Relaxed surfaces of Ga2Se2S (R3m)

Miller indices refer to the conventional cell with roughly a = 3.7 Å, c = 27.8 Å. A slab's termination, or an adsorbate's site, needn't be the most stable one. Unless it was free, the lattice is the bulk crystal's, which may come from another functional.

A (0001) slab (4 Ga, 2 S and 4 Se atoms), relaxed in r2SCAN+rVV10 with the first 4 atoms held:
10
Lattice="3.7134 0 0 -1.8567 3.2159 0 0 0 29.3601" pbc="T T F"
Ga 1.857 1.072 12.02
S 0 0 13.147
Se 0 2.144 16.213
Ga 1.857 1.072 17.348
Se 0 0 6.941
Ga 0 2.144 8.097
Se 0 2.144 10.414
Se 1.857 1.072 19.666
Ga 0 0 21.288
S 0 2.144 22.38

A (11-20) slab (12 Ga, 6 S and 12 Se atoms), relaxed in r2SCAN+rVV10 with the first 10 atoms held:
30
Lattice="6.4318 0 0 2.1439 9.2433 0 0 0 23.2235" pbc="T T F"
Se 6.432 0.038 10.683
Ga 2.144 1.172 10.683
Se 2.144 3.511 10.683
Ga 4.288 5.088 10.683
S 6.432 6.215 10.683
Se 3.216 0.038 12.54
Ga 5.36 1.172 12.54
Se 5.36 3.511 12.54
Ga 7.504 5.088 12.54
S 3.216 6.215 12.54
Se 2.995 3.52 5.937
Se 6.513 0.705 6.609
S 6.379 5.847 6.911
Ga 2.091 1.781 7.14
Ga 4.484 4.713 7.384
Se 3.17 0.199 8.654
Ga 5.44 1.044 8.677
Ga 7.445 5.294 8.823
S 3.205 6.135 8.791
Se 5.474 3.368 9.105
Se 2.258 3.368 14.119
Ga 4.229 5.294 14.4
S 6.421 6.135 14.432
Ga 2.224 1.044 14.546
Se 6.386 0.199 14.57
Ga 1.268 4.713 15.839
Ga 5.307 1.781 16.084
S 3.163 5.847 16.313
Se 3.297 0.705 16.615
Se 6.211 3.52 17.287

A (11-26) slab (14 Ga, 7 S and 14 Se atoms), relaxed in r2SCAN+rVV10 with the first 13 atoms held:
35
Lattice="6.4318 0 0 2.1439 9.9613 0 0 0 26.5799" pbc="T T F"
S 3.216 5.075 10.996
Se 2.144 1.873 11.71
Se 5.36 7.92 12.139
Ga 4.288 3.337 12.298
Ga 7.504 8.973 12.562
S 6.432 4.382 12.718
Se 5.36 1.181 13.433
Se 2.144 7.228 13.861
Ga 1.072 2.645 14.021
Ga 4.288 8.281 14.284
S 3.216 3.69 14.441
Se 2.144 0.489 15.156
Se 5.36 6.536 15.584
Se 6.554 0.909 6.876
Se 2.968 3.785 7.349
Ga 2.121 1.695 7.8
Se 5.362 9.62 8.569
Ga 5.493 0.42 8.926
Ga 4.475 4.329 9.126
S 6.349 5.6 9.109
Se 5.513 2.436 10.164
Se 2.17 8.651 10.358
Ga 1.003 4.367 10.661
Ga 4.335 9.671 10.821
Ga 4.206 1.908 15.653
S 6.327 3.094 16.106
Ga 7.571 7.421 16.085
Se 7.632 9.734 16.587
Ga 0.87 1.654 17.632
Ga 4.25 7.378 17.631
Se 2.238 6.182 17.749
S 3.11 2.225 17.855
Ga 4.367 0.376 18.62
Se 5.032 8.614 19.408
S 6.197 1.337 19.552

A (11-23) slab (12 Ga, 6 S and 12 Se atoms), relaxed in r2SCAN+rVV10 with the first 12 atoms held:
30
Lattice="6.4318 0 0 -1.072 9.4279 0 0 0 24.2582" pbc="T T F"
S 3.216 5.727 10.007
Se 5.36 8.734 10.611
Ga 2.144 0.418 10.834
Se 2.144 2.71 11.295
Ga 4.288 4.257 11.605
S 0 5.362 11.827
Se 2.144 8.368 12.431
Ga 5.36 0.052 12.654
Se 5.36 2.345 13.115
Ga 1.072 3.891 13.426
S 3.216 4.996 13.647
Se 5.36 8.002 14.251
Se 2.991 3.728 6.676
Se 0.08 0.867 6.766
Ga 2.098 1.78 7.513
S -0.045 5.79 8.076
Ga 4.485 4.599 8.332
Se 2.103 9.33 8.642
Ga 5.449 0.712 8.865
Se 5.469 2.918 9.731
Ga 1.034 4.867 9.833
Se 2.253 1.828 14.566
Ga 1.153 8.904 14.588
Ga 4.253 3.69 15.266
S 0.02 4.499 15.503
Ga 4.279 9.184 16.127
Ga 1.292 2.76 16.539
Se 2.258 8.052 16.475
S 3.196 3.739 17.254
Se 6.226 1.245 17.652
